Relaxed structures: amorphous Al0.6Zr0.4O1.03N0.44 on 4H-SiC

The learned potential PET-MAD made the insulator by melting and quenching. DFT then relaxed each cell, the stacks only partly.

A periodic stack with two interfaces, and hydrogen caps where the channel is cut (Al27C120H24N23O54Si120Zr18), relaxed in r2SCAN:
386
Lattice="9.2284 5.328 0 -9.2284 5.328 0 0 0 44.2803" pbc="T T T"
Si 0.03 0.05 0.011
Si -6.084 5.366 0.009
Si 3.123 5.355 0.004
Si -1.492 7.999 0.003
Si 6.189 5.349 0.106
Si -4.589 8.004 0.067
C -3.064 1.819 0.6
C 0.02 1.817 0.646
C 3.072 1.813 0.623
C -7.65 4.447 0.573
C -4.574 4.447 0.617
C -1.502 4.489 0.599
C 1.567 4.475 0.582
C 4.643 4.458 0.643
C -3.052 7.105 0.602
C 0.035 7.114 0.646
C 3.11 7.114 0.626
C -1.505 9.781 0.647
Si -3.076 1.788 2.505
Si 0.006 1.784 2.512
Si 3.068 1.781 2.51
Si -7.683 4.439 2.493
Si -4.605 4.438 2.507
Si -1.531 4.45 2.502
Si 1.541 4.445 2.496
Si 4.617 4.444 2.533
Si -3.071 7.097 2.505
Si 0.008 7.102 2.516
Si 3.081 7.106 2.511
Si -1.529 9.768 2.524
C -1.538 0.888 3.142
C 1.538 0.888 3.142
C -6.152 3.552 3.142
C -3.076 3.552 3.142
C 0 3.552 3.142
C 3.076 3.552 3.142
C 6.152 3.552 3.142
C -4.614 6.216 3.142
C -1.538 6.216 3.142
C 1.538 6.216 3.142
C 4.614 6.216 3.142
C 0 8.88 3.142
Si -1.538 0.888 5.036
Si 1.538 0.888 5.036
Si -6.152 3.552 5.036
Si -3.076 3.552 5.036
Si 0 3.552 5.036
Si 3.076 3.552 5.036
Si 6.152 3.552 5.036
Si -4.614 6.216 5.036
Si -1.538 6.216 5.036
Si 1.538 6.216 5.036
Si 4.614 6.216 5.036
Si 0 8.88 5.036
C -3.076 1.776 5.666
C 0 1.776 5.666
C 3.076 1.776 5.666
C -7.69 4.44 5.666
C -4.614 4.44 5.666
C -1.538 4.44 5.666
C 1.538 4.44 5.666
C 4.614 4.44 5.666
C 7.69 4.44 5.666
C -3.076 7.104 5.666
C 0 7.104 5.666
C 3.076 7.104 5.666
Si -3.076 1.776 7.554
Si 0 1.776 7.554
Si 3.076 1.776 7.554
Si -7.69 4.44 7.554
Si -4.614 4.44 7.554
Si -1.538 4.44 7.554
Si 1.538 4.44 7.554
Si 4.614 4.44 7.554
Si 7.69 4.44 7.554
Si -3.076 7.104 7.554
Si 0 7.104 7.554
Si 3.076 7.104 7.554
C 0 0 8.178
C -4.614 2.664 8.178
C -1.538 2.664 8.178
C 1.538 2.664 8.178
C 4.614 2.664 8.178
C -6.152 5.328 8.178
C -3.076 5.328 8.178
C 0 5.328 8.178
C 3.076 5.328 8.178
C 6.152 5.328 8.178
C -1.538 7.992 8.178
C 1.538 7.992 8.178
Si 0 0 10.071
Si -4.614 2.664 10.071
Si -1.538 2.664 10.071
Si 1.538 2.664 10.071
Si 4.614 2.664 10.071
Si -6.152 5.328 10.071
Si -3.076 5.328 10.071
Si 0 5.328 10.071
Si 3.076 5.328 10.071
Si 6.152 5.328 10.071
Si -1.538 7.992 10.071
Si 1.538 7.992 10.071
C -3.076 1.776 10.702
C 0 1.776 10.702
C 3.076 1.776 10.702
C -7.69 4.44 10.702
C -4.614 4.44 10.702
C -1.538 4.44 10.702
C 1.538 4.44 10.702
C 4.614 4.44 10.702
C 7.69 4.44 10.702
C -3.076 7.104 10.702
C 0 7.104 10.702
C 3.076 7.104 10.702
H -3.076 1.776 11.772
H 0 1.776 11.772
H 3.076 1.776 11.772
H -7.69 4.44 11.772
H -4.614 4.44 11.772
H -1.538 4.44 11.772
H 1.538 4.44 11.772
H 4.614 4.44 11.772
H 7.69 4.44 11.772
H -3.076 7.104 11.772
H 0 7.104 11.772
H 3.076 7.104 11.772
H -3.076 1.776 15.632
H 0 1.776 15.632
H 3.076 1.776 15.632
H -7.69 4.44 15.632
H -4.614 4.44 15.632
H -1.538 4.44 15.632
H 1.538 4.44 15.632
H 4.614 4.44 15.632
H 7.69 4.44 15.632
H -3.076 7.104 15.632
H 0 7.104 15.632
H 3.076 7.104 15.632
C -3.076 1.776 16.702
C 0 1.776 16.702
C 3.076 1.776 16.702
C -7.69 4.44 16.702
C -4.614 4.44 16.702
C -1.538 4.44 16.702
C 1.538 4.44 16.702
C 4.614 4.44 16.702
C 7.69 4.44 16.702
C -3.076 7.104 16.702
C 0 7.104 16.702
C 3.076 7.104 16.702
Si 0 0 17.333
Si -4.614 2.664 17.333
Si -1.538 2.664 17.333
Si 1.538 2.664 17.333
Si 4.614 2.664 17.333
Si -6.152 5.328 17.333
Si -3.076 5.328 17.333
Si 0 5.328 17.333
Si 3.076 5.328 17.333
Si 6.152 5.328 17.333
Si -1.538 7.992 17.333
Si 1.538 7.992 17.333
C 0 0 19.227
C -4.614 2.664 19.227
C -1.538 2.664 19.227
C 1.538 2.664 19.227
C 4.614 2.664 19.227
C -6.152 5.328 19.227
C -3.076 5.328 19.227
C 0 5.328 19.227
C 3.076 5.328 19.227
C 6.152 5.328 19.227
C -1.538 7.992 19.227
C 1.538 7.992 19.227
Si -3.076 1.776 19.85
Si 0 1.776 19.85
Si 3.076 1.776 19.85
Si -7.69 4.44 19.85
Si -4.614 4.44 19.85
Si -1.538 4.44 19.85
Si 1.538 4.44 19.85
Si 4.614 4.44 19.85
Si 7.69 4.44 19.85
Si -3.076 7.104 19.85
Si 0 7.104 19.85
Si 3.076 7.104 19.85
C -3.076 1.776 21.738
C 0 1.776 21.738
C 3.076 1.776 21.738
C -7.69 4.44 21.738
C -4.614 4.44 21.738
C -1.538 4.44 21.738
C 1.538 4.44 21.738
C 4.614 4.44 21.738
C 7.69 4.44 21.738
C -3.076 7.104 21.738
C 0 7.104 21.738
C 3.076 7.104 21.738
Si -1.538 0.888 22.369
Si 1.538 0.888 22.369
Si -6.152 3.552 22.369
Si -3.076 3.552 22.369
Si 0 3.552 22.369
Si 3.076 3.552 22.369
Si 6.152 3.552 22.369
Si -4.614 6.216 22.369
Si -1.538 6.216 22.369
Si 1.538 6.216 22.369
Si 4.614 6.216 22.369
Si 0 8.88 22.369
C -1.538 0.888 24.262
C 1.538 0.888 24.262
C -6.152 3.552 24.262
C -3.076 3.552 24.262
C 0 3.552 24.262
C 3.076 3.552 24.262
C 6.152 3.552 24.262
C -4.614 6.216 24.262
C -1.538 6.216 24.262
C 1.538 6.216 24.262
C 4.614 6.216 24.262
C 0 8.88 24.262
Si -0.008 1.771 24.9
Si 3.073 1.774 24.902
Si -4.618 4.439 24.899
Si -1.543 4.434 24.886
Si 1.539 4.425 24.891
Si 4.606 4.432 24.882
Si 7.684 4.436 24.884
Si -3.075 7.095 24.895
Si 0.002 7.107 24.889
Si 3.063 7.105 24.907
Si 6.145 7.102 24.885
Si 1.537 9.757 24.917
C -0.044 1.742 26.8
C -4.629 4.426 26.804
C -1.563 4.409 26.781
C 1.516 4.386 26.767
C 4.581 4.408 26.766
C 7.649 4.418 26.761
C -6.166 7.085 26.805
C -3.087 7.066 26.784
C -0.017 7.092 26.759
C 3.035 7.092 26.804
C 6.11 7.091 26.795
C 1.522 9.74 26.828
Si -0.013 5.308 27.299
Si 6.109 5.289 27.334
Si -1.569 2.642 27.396
Si -6.163 5.311 27.41
Si 3.028 5.302 27.431
Si -4.607 7.955 27.386
Si -1.561 7.962 27.408
Si 4.549 7.987 27.396
Si -0.048 10.611 27.42
Si 1.496 2.605 27.457
Si -3.079 5.303 27.451
Si 1.497 7.949 27.523
O 0.064 5.301 28.93
O 5.905 5.386 29.023
O -4.491 8.044 29.045
O -1.492 8.043 29.017
O -0.082 10.454 29.042
O 1.399 2.353 29.073
O -1.753 2.623 29.081
O -6.111 5.348 29.088
O -3.024 5.284 29.084
N 3.022 5.27 29.123
O 4.601 7.99 29.092
N 1.411 7.855 29.298
Al 4.451 4.343 29.707
Al 6.037 7.071 29.684
Al -0.164 8.833 29.848
Al 1.521 5.958 29.945
Al -7.268 6.36 30.074
Zr -0.961 4.354 30.513
Zr -4.044 6.261 30.7
Zr 3.138 8.811 30.658
O -7.832 4.994 31.092
O -6.01 7.141 31.085
N 0.758 4.936 31.325
O -1.929 5.965 31.286
O 5.703 6.808 31.347
O 4.41 4.365 31.434
O -0.756 8.767 31.579
N -4.687 4.652 31.738
O -1.397 2.938 31.934
N 2.88 7.323 31.944
Al 4.174 5.996 32.124
Al 0.091 10.096 32.374
N -3.765 7.266 32.628
Zr 3.534 2.799 32.769
Zr -1.63 7.11 32.815
Al -2.55 1.619 32.857
O 1.428 1.99 33.103
Al 1.109 5.255 33.084
N -0.957 0.672 33.331
Al -0.247 2.602 33.265
O 2.875 4.824 33.369
O 0.527 6.918 33.391
O 5.167 6.113 33.605
Al 2.114 7.924 33.623
O 1.308 9.582 33.566
Zr -4.297 5.192 33.824
O 0.136 4.148 34.114
O -2.187 5.67 34.167
Al -7.481 5.89 34.16
O -5.616 3.471 34.362
O -1.982 2.608 34.458
N -5.785 6.501 34.526
Al 3.957 5.46 34.783
O 2.58 6.646 35.174
O 4.102 3.781 35.426
Zr -1.338 0.895 35.517
O 0.677 0.545 35.588
O -3.696 4.351 35.717
Zr -1.383 4.417 35.694
O -1.852 9.565 35.855
Al 3.386 2.247 36.042
O -0.029 7.211 36.087
O 5.027 6.085 36.161
Zr 4 8.079 36.264
Al 1.365 6.328 36.572
O -0.891 2.559 36.881
O 0.698 4.719 36.865
Al -0.74 8.528 36.851
Zr 5.485 4.163 37.054
Al -7.671 5.572 37.135
O -4.5 7.271 37.192
N 1.987 2.09 37.38
N -6.092 4.57 37.358
O -1.979 5.298 37.418
Zr -3.909 5.154 37.688
Al 0.534 3.26 37.848
N 2.537 7.098 37.819
O -3.901 3.028 37.883
N 0.439 9.61 37.922
O 6.683 5.506 38.119
O -2.004 8.172 38.122
O 3.865 4.377 38.227
Al 2.187 8.764 38.566
Zr 3.335 2.067 39.043
Al 3.188 5.857 39.033
Zr -3.055 1.819 39.241
Zr -1.086 9.855 39.374
Al -2.521 7.197 39.631
N -4.136 6.173 39.68
N 0.361 3.558 39.931
O -2.936 3.672 40.247
N -1.225 1.094 40.256
N -7.221 6.254 40.311
N 4.61 6.278 40.258
O 3.026 8.78 40.281
O 2.02 5.947 40.44
O -2.78 8.842 40.353
O -1.23 6.339 40.475
O 0.148 8.671 40.481
N 3.324 3.385 40.59
Al 0.51 1.92 40.904
Zr -1.252 4.312 41.158
Al 1.78 4.318 41.204
Zr -4.536 4.647 41.185
Zr 4.935 4.414 41.302
Al 3.128 7.076 41.549
Zr -7.731 4.513 41.623
Al -0.108 7.245 41.655
Al 3.066 1.939 41.874
Al -1.595 0.984 42.05
N -1.448 2.735 42.549
N 1.526 2.818 42.455
O 0.067 5.433 42.542
N 1.587 7.836 42.511
N -0.02 0.175 42.572
O -3.063 5.177 42.562
O 3.25 5.412 42.608
N -5.965 5.481 42.561
O 4.414 8.07 42.556
O 4.549 2.725 42.703
O 6.249 5.388 42.708
O -1.368 7.92 42.691
Si -4.62 2.69 44.222
Si 1.513 2.714 44.195
Si -3.05 5.329 44.231
Si 1.57 7.962 44.238
Si -1.496 2.725 44.257
Si 0.038 5.371 44.253

A periodic stack with two interfaces, and hydrogen caps where the channel is cut (Al27C120H24N23O54Si120Zr18), relaxed in r2SCAN:
386
Lattice="9.2284 5.328 0 -9.2284 5.328 0 0 0 45.1192" pbc="T T T"
Si -1.578 2.695 0.007
Si -6.13 5.329 0.037
Si -0.015 5.323 0.049
Si 3.089 5.276 0.004
Si -1.538 8.012 0.009
Si 1.533 7.979 0.007
Si 1.525 2.643 0.068
Si -4.613 7.958 0.077
C -7.724 4.466 0.53
C 6.107 7.078 0.506
C -0.038 1.789 0.629
C -4.633 4.391 0.595
C 1.538 4.428 0.644
C 4.612 4.409 0.641
C 7.663 4.451 0.623
C -3.069 7.083 0.623
C -0.006 7.112 0.637
C 3.054 7.068 0.597
C -1.548 4.435 0.672
C -6.157 7.088 0.661
Si -0.01 1.776 2.515
Si -7.7 4.448 2.487
Si -4.617 4.423 2.493
Si -1.541 4.439 2.53
Si 1.539 4.441 2.525
Si 4.618 4.435 2.525
Si 7.685 4.446 2.507
Si -6.151 7.099 2.539
Si -3.071 7.099 2.512
Si 0 7.105 2.52
Si 3.074 7.097 2.497
Si 6.139 7.098 2.466
C -1.538 0.888 3.142
C 1.538 0.888 3.142
C -6.152 3.552 3.142
C -3.076 3.552 3.142
C 0 3.552 3.142
C 3.076 3.552 3.142
C 6.152 3.552 3.142
C -4.614 6.216 3.142
C -1.538 6.216 3.142
C 1.538 6.216 3.142
C 4.614 6.216 3.142
C 0 8.88 3.142
Si -1.538 0.888 5.036
Si 1.538 0.888 5.036
Si -6.152 3.552 5.036
Si -3.076 3.552 5.036
Si 0 3.552 5.036
Si 3.076 3.552 5.036
Si 6.152 3.552 5.036
Si -4.614 6.216 5.036
Si -1.538 6.216 5.036
Si 1.538 6.216 5.036
Si 4.614 6.216 5.036
Si 0 8.88 5.036
C -3.076 1.776 5.666
C 0 1.776 5.666
C 3.076 1.776 5.666
C -7.69 4.44 5.666
C -4.614 4.44 5.666
C -1.538 4.44 5.666
C 1.538 4.44 5.666
C 4.614 4.44 5.666
C 7.69 4.44 5.666
C -3.076 7.104 5.666
C 0 7.104 5.666
C 3.076 7.104 5.666
Si -3.076 1.776 7.554
Si 0 1.776 7.554
Si 3.076 1.776 7.554
Si -7.69 4.44 7.554
Si -4.614 4.44 7.554
Si -1.538 4.44 7.554
Si 1.538 4.44 7.554
Si 4.614 4.44 7.554
Si 7.69 4.44 7.554
Si -3.076 7.104 7.554
Si 0 7.104 7.554
Si 3.076 7.104 7.554
C 0 0 8.178
C -4.614 2.664 8.178
C -1.538 2.664 8.178
C 1.538 2.664 8.178
C 4.614 2.664 8.178
C -6.152 5.328 8.178
C -3.076 5.328 8.178
C 0 5.328 8.178
C 3.076 5.328 8.178
C 6.152 5.328 8.178
C -1.538 7.992 8.178
C 1.538 7.992 8.178
Si 0 0 10.071
Si -4.614 2.664 10.071
Si -1.538 2.664 10.071
Si 1.538 2.664 10.071
Si 4.614 2.664 10.071
Si -6.152 5.328 10.071
Si -3.076 5.328 10.071
Si 0 5.328 10.071
Si 3.076 5.328 10.071
Si 6.152 5.328 10.071
Si -1.538 7.992 10.071
Si 1.538 7.992 10.071
C -3.076 1.776 10.702
C 0 1.776 10.702
C 3.076 1.776 10.702
C -7.69 4.44 10.702
C -4.614 4.44 10.702
C -1.538 4.44 10.702
C 1.538 4.44 10.702
C 4.614 4.44 10.702
C 7.69 4.44 10.702
C -3.076 7.104 10.702
C 0 7.104 10.702
C 3.076 7.104 10.702
H -3.076 1.776 11.772
H 0 1.776 11.772
H 3.076 1.776 11.772
H -7.69 4.44 11.772
H -4.614 4.44 11.772
H -1.538 4.44 11.772
H 1.538 4.44 11.772
H 4.614 4.44 11.772
H 7.69 4.44 11.772
H -3.076 7.104 11.772
H 0 7.104 11.772
H 3.076 7.104 11.772
H -3.076 1.776 15.632
H 0 1.776 15.632
H 3.076 1.776 15.632
H -7.69 4.44 15.632
H -4.614 4.44 15.632
H -1.538 4.44 15.632
H 1.538 4.44 15.632
H 4.614 4.44 15.632
H 7.69 4.44 15.632
H -3.076 7.104 15.632
H 0 7.104 15.632
H 3.076 7.104 15.632
C -3.076 1.776 16.702
C 0 1.776 16.702
C 3.076 1.776 16.702
C -7.69 4.44 16.702
C -4.614 4.44 16.702
C -1.538 4.44 16.702
C 1.538 4.44 16.702
C 4.614 4.44 16.702
C 7.69 4.44 16.702
C -3.076 7.104 16.702
C 0 7.104 16.702
C 3.076 7.104 16.702
Si 0 0 17.333
Si -4.614 2.664 17.333
Si -1.538 2.664 17.333
Si 1.538 2.664 17.333
Si 4.614 2.664 17.333
Si -6.152 5.328 17.333
Si -3.076 5.328 17.333
Si 0 5.328 17.333
Si 3.076 5.328 17.333
Si 6.152 5.328 17.333
Si -1.538 7.992 17.333
Si 1.538 7.992 17.333
C 0 0 19.227
C -4.614 2.664 19.227
C -1.538 2.664 19.227
C 1.538 2.664 19.227
C 4.614 2.664 19.227
C -6.152 5.328 19.227
C -3.076 5.328 19.227
C 0 5.328 19.227
C 3.076 5.328 19.227
C 6.152 5.328 19.227
C -1.538 7.992 19.227
C 1.538 7.992 19.227
Si -3.076 1.776 19.85
Si 0 1.776 19.85
Si 3.076 1.776 19.85
Si -7.69 4.44 19.85
Si -4.614 4.44 19.85
Si -1.538 4.44 19.85
Si 1.538 4.44 19.85
Si 4.614 4.44 19.85
Si 7.69 4.44 19.85
Si -3.076 7.104 19.85
Si 0 7.104 19.85
Si 3.076 7.104 19.85
C -3.076 1.776 21.738
C 0 1.776 21.738
C 3.076 1.776 21.738
C -7.69 4.44 21.738
C -4.614 4.44 21.738
C -1.538 4.44 21.738
C 1.538 4.44 21.738
C 4.614 4.44 21.738
C 7.69 4.44 21.738
C -3.076 7.104 21.738
C 0 7.104 21.738
C 3.076 7.104 21.738
Si -1.538 0.888 22.369
Si 1.538 0.888 22.369
Si -6.152 3.552 22.369
Si -3.076 3.552 22.369
Si 0 3.552 22.369
Si 3.076 3.552 22.369
Si 6.152 3.552 22.369
Si -4.614 6.216 22.369
Si -1.538 6.216 22.369
Si 1.538 6.216 22.369
Si 4.614 6.216 22.369
Si 0 8.88 22.369
C -1.538 0.888 24.262
C 1.538 0.888 24.262
C -6.152 3.552 24.262
C -3.076 3.552 24.262
C 0 3.552 24.262
C 3.076 3.552 24.262
C 6.152 3.552 24.262
C -4.614 6.216 24.262
C -1.538 6.216 24.262
C 1.538 6.216 24.262
C 4.614 6.216 24.262
C 0 8.88 24.262
Si -3.077 1.776 24.881
Si 0.009 1.771 24.88
Si 3.076 1.776 24.917
Si -4.612 4.437 24.892
Si -1.532 4.445 24.877
Si 1.545 4.443 24.887
Si 4.622 4.447 24.905
Si -3.076 7.104 24.892
Si 0 7.104 24.904
Si 3.073 7.11 24.905
Si -1.542 9.764 24.904
Si 1.54 9.765 24.909
C -1.502 4.449 26.749
C -3.064 1.79 26.766
C 0.021 1.768 26.773
C -7.678 4.447 26.809
C -4.599 4.435 26.765
C 1.566 4.452 26.782
C 4.634 4.47 26.815
C -3.079 7.105 26.762
C 0.005 7.104 26.788
C 3.081 7.125 26.813
C -1.538 9.764 26.793
C 3.079 1.788 26.857
Si -1.524 2.679 27.305
Si -4.591 2.672 27.395
Si 1.528 2.688 27.423
Si -3.049 5.326 27.41
Si 0.027 5.339 27.385
Si 3.088 5.36 27.396
Si -4.58 8.007 27.407
Si -1.553 7.964 27.44
Si 0.008 10.637 27.383
Si -6.129 5.31 27.451
Si 6.188 5.369 27.469
Si 1.526 8.004 27.495
O -1.379 2.589 28.961
O -4.545 2.668 29.087
O 4.687 2.83 29.067
O 1.408 2.857 29.104
O -5.981 5.195 29.065
N -3.033 5.232 29.08
O 0.081 5.218 29.051
O 3.112 5.451 29.101
O -0.116 10.574 29.068
N 6.232 5.505 29.223
N -1.62 7.926 29.161
N 1.369 7.99 29.193
Al -4.512 4.448 29.714
Al -1.375 0.974 29.917
Al -0.238 3.611 29.942
Al -0.139 8.826 29.917
Al 4.6 6.198 30.052
Al 6.154 3.599 30.153
Al -1.99 6.208 30.182
Zr 3.098 3.337 30.396
Zr 1.633 6.492 30.619
O 4.682 4.555 31
O -1.39 9.674 31.118
O -1.1 4.79 31.178
N -0.598 2.058 31.326
O -4.601 4.812 31.44
N 3.503 7.082 31.435
N -2.862 7.316 31.454
O 0.134 7.613 31.509
N 1.671 4.475 31.663
N 3.452 2.323 32.13
Al -1.427 8.122 32.272
Zr -6.318 4.067 32.384
Al -4.256 6.427 32.45
N -8.002 5.228 32.466
O 6.325 6.307 32.629
Zr -0.328 3.584 32.666
Zr 8.425 5.635 32.828
Al 2.794 3.829 33.052
Al 2.232 1.293 33.168
Zr 4.548 6.541 33.208
N -5.58 5.545 33.703
O 1.55 2.876 33.923
O 3.051 8.096 33.914
N -1.408 9.022 33.872
O 4.098 4.647 33.995
N -3.194 6.745 34.24
O -0.57 1.577 34.273
N -1.343 4.144 34.482
Zr -3.453 8.636 34.788
O 5.342 7.337 35.14
Al -1.932 5.736 35.224
Al -4.751 5.872 35.308
Al -0.661 8.548 35.514
Al 2.597 8.578 35.533
Al -2.735 3.33 35.593
Zr 0.004 2.784 35.789
O -5.075 7.65 35.874
O 0.947 9.225 35.876
O -5.963 4.762 36.304
N -3.366 4.954 36.319
N -0.635 6.738 36.283
O 2.604 6.948 36.252
O 1.242 4.36 36.546
N -2.265 8.921 36.551
O 1.405 1.571 36.708
O -1.649 2.583 36.765
Al 1.106 6.134 36.859
Zr 4.724 6.424 36.926
Al -7.642 5.17 37.145
Zr 2.859 3.075 37.266
Al -1.913 7.321 37.624
N 3.714 4.888 37.877
O 4.625 7.97 37.972
Al 7.54 4.589 38.072
Zr -4.405 4.778 38.244
O 0.052 10.251 38.159
O 6.334 5.852 38.316
O -5.663 6.76 38.45
O -6.811 4.347 38.576
O 1.322 6.692 38.638
O -3.055 6.506 38.699
O -1.309 8.34 38.992
O 1.947 3.463 39.235
Zr 0.913 8.695 39.398
Zr 2.727 5.355 39.568
O -3.428 3.857 39.777
Zr 5.967 7.177 39.905
Zr 2.941 1.959 40.234
Al -2.799 7.149 40.407
O 4.147 6.524 40.706
O -7.67 6.199 41.071
N 7.285 6.284 41.14
O -4.515 6.569 41.062
O 2.345 8.682 41.081
N -1.531 6.111 41.229
O 3.345 3.807 41.281
O -3.069 8.813 41.314
O -0.163 9.079 41.285
O -0.261 3.425 41.544
O 1.69 6.151 41.451
Al 7.469 4.612 42.077
Al 3.102 7.317 42.05
Zr -0.188 7.095 42.216
Al -0.794 1.819 42.251
Al 4.753 4.015 42.449
Zr 1.408 4.23 42.37
Zr -7.744 4.725 42.384
Al -1.581 4.628 42.464
Al -4.449 6.151 42.769
N -0.276 0.213 43.286
O 4.269 7.815 43.326
O 6.029 4.962 43.401
N -3.081 5.212 43.407
O -1.587 2.862 43.488
O 3.217 5.071 43.472
N -0.024 5.327 43.457
O -6.019 5.44 43.454
O -4.62 7.846 43.508
O 1.577 8.047 43.456
O -1.407 8.159 43.503
O 1.553 2.636 43.553
Si 4.538 7.947 44.943
Si -0.101 0.059 45.029
Si -3.069 5.276 45.093
Si 6.121 5.268 45.056
